Relaxed crystal structures

Nd5Se2S2 (R-3m), relaxed in r2SCAN:
{"group": "R-3m", "cell": {"a": 4.083, "c": 50.803}, "sites": [["Nd", "3a", 0, 0, 0], ["Nd", "6c", 0, 0, 0.1977], ["Nd", "6c", 0, 0, 0.4057], ["Se", "6c", 0, 0, 0.2977], ["S", "6c", 0, 0, 0.1037]]}
